Relaxed structures from a DFT study of the reaction SiH4(g) → SiH3* + H* (dissociative adsorption) at the two atoms of one dimer (bare As and bare As) on clean GaAs(001)-β2(2×4)

They can include metastable forms and reference structures, such as a clean host or a free molecule. Learned potentials proposed many of the starting structures, and made any amorphous part.

A slab (As56Ga44H28Si), relaxed in r2SCAN+rVV10 with the first 56 atoms held:
129
Lattice="15.9741 0 0 0 15.9741 0 0 0 27.5" pbc="T T F"
H 0.833 0 6
H 3.16 0 6
H 7.154 0 6
H 8.82 0 6
H 11.147 0 6
H 15.141 0 6
H 3.16 3.994 6
H 4.827 3.994 6
H 7.154 3.994 6
H 11.147 3.994 6
H 12.814 3.994 6
H 15.141 3.994 6
H 0.833 7.987 6
H 3.16 7.987 6
H 7.154 7.987 6
H 8.82 7.987 6
H 11.147 7.987 6
H 15.141 7.987 6
H 3.16 11.981 6
H 4.827 11.981 6
H 7.154 11.981 6
H 11.147 11.981 6
H 12.814 11.981 6
H 15.141 11.981 6
As 1.997 0 6.994
As 5.99 0 6.994
As 9.984 0 6.994
As 13.977 0 6.994
As 1.997 3.994 6.994
As 5.99 3.994 6.994
As 9.984 3.994 6.994
As 13.977 3.994 6.994
As 1.997 7.987 6.994
As 5.99 7.987 6.994
As 9.984 7.987 6.994
As 13.977 7.987 6.994
As 1.997 11.981 6.994
As 5.99 11.981 6.994
As 9.984 11.981 6.994
As 13.977 11.981 6.994
Ga 1.997 1.997 8.406
Ga 5.99 1.997 8.406
Ga 9.984 1.997 8.406
Ga 13.977 1.997 8.406
Ga 1.997 5.99 8.406
Ga 5.99 5.99 8.406
Ga 9.984 5.99 8.406
Ga 13.977 5.99 8.406
Ga 1.997 9.984 8.406
Ga 5.99 9.984 8.406
Ga 9.984 9.984 8.406
Ga 13.977 9.984 8.406
Ga 1.997 13.977 8.406
Ga 5.99 13.977 8.406
Ga 9.984 13.977 8.406
Ga 13.977 13.977 8.406
As 4.014 2.006 9.809
As 11.972 1.964 9.762
As 0.047 2.076 9.759
As 8.005 2.077 9.805
As 8.003 5.91 9.805
As 4.015 5.979 9.811
As 4.014 9.993 9.81
As 11.971 9.952 9.763
As 0.047 10.062 9.76
As 8.003 10.065 9.802
As 8.004 13.895 9.807
As 4.015 13.964 9.811
As 12.047 5.99 9.904
As 15.956 5.95 9.898
As 15.956 13.938 9.898
As 12.047 13.98 9.906
Ga 8.054 -0.001 11.073
Ga 8.051 7.989 11.071
Ga 4.078 -0.001 11.157
Ga 12.331 0.076 11.233
Ga 15.787 0.105 11.162
Ga 4.079 7.986 11.16
Ga 12.318 8.059 11.233
Ga 15.792 8.089 11.161
Ga 12.201 3.889 11.273
Ga 4.103 3.991 11.287
Ga 8.051 3.993 11.348
Ga 12.196 11.88 11.275
Ga 4.104 11.977 11.289
Ga 8.049 11.977 11.349
Ga 15.921 3.92 11.352
Ga 15.922 11.908 11.351
As 10.147 0.009 12.424
As 10.135 7.991 12.412
As 1.951 0.01 12.451
As 1.95 7.998 12.455
As 6.088 7.985 12.47
As 6.087 15.971 12.468
As 14.078 0.735 12.818
As 14.036 3.273 12.814
As 2.093 3.988 12.763
As 6.064 3.989 12.845
As 10.084 3.985 12.774
As 14.075 8.722 12.807
As 14.035 11.259 12.812
As 2.092 11.975 12.764
As 6.065 11.972 12.848
As 10.081 11.976 12.765
Ga 2.683 1.849 13.821
Ga 9.462 1.85 13.819
Ga 2.674 6.137 13.803
Ga 9.474 6.136 13.801
Ga 2.685 9.837 13.824
Ga 2.673 14.126 13.802
Ga 9.476 14.123 13.8
Ga 9.547 9.834 13.861
Ga 6.08 1.79 14.105
Ga 6.083 6.188 14.103
Ga 6.089 9.772 14.114
Ga 6.08 14.172 14.099
H 11.497 9.91 14.858
As 4.135 1.247 15.611
As 8.024 1.245 15.621
As 4.128 6.724 15.599
As 8.034 6.725 15.611
As 4.134 9.232 15.612
As 8.028 9.237 15.622
As 4.128 14.713 15.597
As 8.031 14.708 15.607
H 11.816 7.666 15.677
Si 12.034 9.094 16.007
H 13.47 9.407 16.159
H 11.262 9.472 17.211

A slab (As56Ga44H28Si), relaxed in r2SCAN+rVV10 with the first 56 atoms held:
129
Lattice="15.9741 0 0 0 15.9741 0 0 0 27.5" pbc="T T F"
H 0.833 0 6
H 3.16 0 6
H 7.154 0 6
H 8.82 0 6
H 11.147 0 6
H 15.141 0 6
H 3.16 3.994 6
H 4.827 3.994 6
H 7.154 3.994 6
H 11.147 3.994 6
H 12.814 3.994 6
H 15.141 3.994 6
H 0.833 7.987 6
H 3.16 7.987 6
H 7.154 7.987 6
H 8.82 7.987 6
H 11.147 7.987 6
H 15.141 7.987 6
H 3.16 11.981 6
H 4.827 11.981 6
H 7.154 11.981 6
H 11.147 11.981 6
H 12.814 11.981 6
H 15.141 11.981 6
As 1.997 0 6.994
As 5.99 0 6.994
As 9.984 0 6.994
As 13.977 0 6.994
As 1.997 3.994 6.994
As 5.99 3.994 6.994
As 9.984 3.994 6.994
As 13.977 3.994 6.994
As 1.997 7.987 6.994
As 5.99 7.987 6.994
As 9.984 7.987 6.994
As 13.977 7.987 6.994
As 1.997 11.981 6.994
As 5.99 11.981 6.994
As 9.984 11.981 6.994
As 13.977 11.981 6.994
Ga 1.997 1.997 8.406
Ga 5.99 1.997 8.406
Ga 9.984 1.997 8.406
Ga 13.977 1.997 8.406
Ga 1.997 5.99 8.406
Ga 5.99 5.99 8.406
Ga 9.984 5.99 8.406
Ga 13.977 5.99 8.406
Ga 1.997 9.984 8.406
Ga 5.99 9.984 8.406
Ga 9.984 9.984 8.406
Ga 13.977 9.984 8.406
Ga 1.997 13.977 8.406
Ga 5.99 13.977 8.406
Ga 9.984 13.977 8.406
Ga 13.977 13.977 8.406
As 4.014 2.005 9.808
As 11.971 1.963 9.762
As 0.047 2.075 9.758
As 8.005 2.075 9.804
As 8.005 5.91 9.806
As 4.015 5.98 9.81
As 4.014 9.995 9.809
As 11.971 9.95 9.762
As 0.047 10.064 9.76
As 8.005 10.064 9.805
As 8.004 13.895 9.807
As 4.015 13.965 9.811
As 12.046 5.992 9.906
As 15.956 5.953 9.896
As 15.956 13.938 9.898
As 12.046 13.978 9.907
Ga 8.055 -0.001 11.076
Ga 8.055 7.987 11.076
Ga 4.078 -0.001 11.157
Ga 12.33 0.074 11.234
Ga 15.786 0.104 11.161
Ga 4.078 7.988 11.157
Ga 12.329 8.061 11.234
Ga 15.786 8.092 11.161
Ga 12.202 3.889 11.272
Ga 15.918 3.921 11.346
Ga 4.102 3.992 11.283
Ga 8.052 3.991 11.346
Ga 12.201 11.876 11.275
Ga 4.102 11.979 11.291
Ga 15.921 11.908 11.353
Ga 8.047 11.978 11.352
As 1.95 0.01 12.45
As 10.146 0.004 12.428
As 1.951 7.999 12.449
As 10.146 7.993 12.428
As 6.087 7.987 12.469
As 6.087 15.97 12.469
As 14.079 0.736 12.817
As 14.037 3.274 12.813
As 2.088 3.989 12.753
As 6.064 3.989 12.837
As 10.084 3.983 12.772
As 14.079 8.72 12.817
As 14.036 11.258 12.815
As 2.092 11.976 12.77
As 6.061 11.976 12.849
As 10.08 11.971 12.778
Ga 9.462 1.849 13.819
Ga 2.678 1.854 13.815
Ga 2.668 6.136 13.795
Ga 9.471 6.131 13.802
Ga 2.68 9.835 13.827
Ga 9.457 9.835 13.824
Ga 2.67 14.129 13.808
Ga 9.465 14.12 13.806
Ga 6.079 1.794 14.101
Ga 6.078 6.184 14.096
Ga 6.078 9.776 14.113
Ga 6.077 14.175 14.108
As 4.132 1.267 15.606
As 8.021 1.251 15.62
As 4.124 6.706 15.593
As 8.026 6.714 15.608
As 4.131 9.21 15.611
As 8.021 9.224 15.627
As 4.123 14.737 15.599
As 8.025 14.716 15.615
H 6.061 11.979 16.344
H 4.005 11.984 17.62
Si 5.483 11.975 17.715
H 5.939 10.754 18.42
H 5.952 13.186 18.43

A slab (As56Ga44H28Si), relaxed in r2SCAN+rVV10 with the first 56 atoms held:
129
Lattice="15.9741 0 0 0 15.9741 0 0 0 27.5" pbc="T T F"
H 0.833 0 6
H 3.16 0 6
H 7.154 0 6
H 8.82 0 6
H 11.147 0 6
H 15.141 0 6
H 3.16 3.994 6
H 4.827 3.994 6
H 7.154 3.994 6
H 11.147 3.994 6
H 12.814 3.994 6
H 15.141 3.994 6
H 0.833 7.987 6
H 3.16 7.987 6
H 7.154 7.987 6
H 8.82 7.987 6
H 11.147 7.987 6
H 15.141 7.987 6
H 3.16 11.981 6
H 4.827 11.981 6
H 7.154 11.981 6
H 11.147 11.981 6
H 12.814 11.981 6
H 15.141 11.981 6
As 1.997 0 6.994
As 5.99 0 6.994
As 9.984 0 6.994
As 13.977 0 6.994
As 1.997 3.994 6.994
As 5.99 3.994 6.994
As 9.984 3.994 6.994
As 13.977 3.994 6.994
As 1.997 7.987 6.994
As 5.99 7.987 6.994
As 9.984 7.987 6.994
As 13.977 7.987 6.994
As 1.997 11.981 6.994
As 5.99 11.981 6.994
As 9.984 11.981 6.994
As 13.977 11.981 6.994
Ga 1.997 1.997 8.406
Ga 5.99 1.997 8.406
Ga 9.984 1.997 8.406
Ga 13.977 1.997 8.406
Ga 1.997 5.99 8.406
Ga 5.99 5.99 8.406
Ga 9.984 5.99 8.406
Ga 13.977 5.99 8.406
Ga 1.997 9.984 8.406
Ga 5.99 9.984 8.406
Ga 9.984 9.984 8.406
Ga 13.977 9.984 8.406
Ga 1.997 13.977 8.406
Ga 5.99 13.977 8.406
Ga 9.984 13.977 8.406
Ga 13.977 13.977 8.406
As 4.015 2.008 9.807
As 11.971 1.962 9.761
As 0.047 2.076 9.758
As 8.005 2.077 9.804
As 8.005 5.91 9.807
As 4.015 5.98 9.81
As 11.972 9.949 9.761
As 4.015 9.995 9.807
As 0.048 10.062 9.757
As 8.005 10.064 9.804
As 8.005 13.896 9.806
As 4.015 13.964 9.81
As 12.047 5.988 9.907
As 15.955 5.951 9.896
As 15.956 13.938 9.898
As 12.047 13.977 9.906
Ga 8.056 0 11.075
Ga 8.051 7.987 11.075
Ga 4.078 0 11.153
Ga 12.33 0.072 11.232
Ga 15.785 0.104 11.16
Ga 4.078 7.988 11.156
Ga 12.329 8.059 11.231
Ga 15.785 8.091 11.16
Ga 12.201 3.885 11.274
Ga 15.92 3.92 11.349
Ga 4.102 3.993 11.287
Ga 8.047 3.993 11.35
Ga 12.202 11.873 11.273
Ga 15.919 11.906 11.349
Ga 4.102 11.979 11.289
Ga 8.048 11.979 11.35
As 1.951 0.01 12.448
As 10.146 0.007 12.427
As 1.949 8.003 12.445
As 10.146 7.996 12.423
As 6.086 -0.001 12.464
As 6.084 7.98 12.471
As 14.078 0.731 12.817
As 14.038 3.271 12.814
As 2.091 3.989 12.76
As 6.062 3.988 12.847
As 10.081 3.982 12.774
As 14.078 8.715 12.816
As 14.037 11.255 12.814
As 2.091 11.976 12.761
As 6.062 11.975 12.845
As 10.082 11.972 12.774
Ga 2.682 1.849 13.819
Ga 9.456 1.846 13.823
Ga 2.669 6.143 13.793
Ga 9.474 6.133 13.796
Ga 2.684 9.838 13.821
Ga 9.46 9.837 13.819
Ga 2.669 14.128 13.803
Ga 9.465 14.122 13.802
Ga 6.075 1.789 14.106
Ga 6.074 6.184 14.107
Ga 6.077 9.774 14.107
Ga 6.073 14.176 14.098
As 4.132 1.248 15.613
As 8.017 1.245 15.626
As 4.117 6.723 15.595
As 8.032 6.722 15.602
As 4.131 9.231 15.616
As 8.022 9.235 15.622
As 4.125 14.714 15.599
As 8.022 14.708 15.612
H 6.043 7.834 18.032
H 6.146 5.43 18.33
Si 6.383 6.741 18.977
H 7.806 6.855 19.373
H 5.524 6.858 20.18
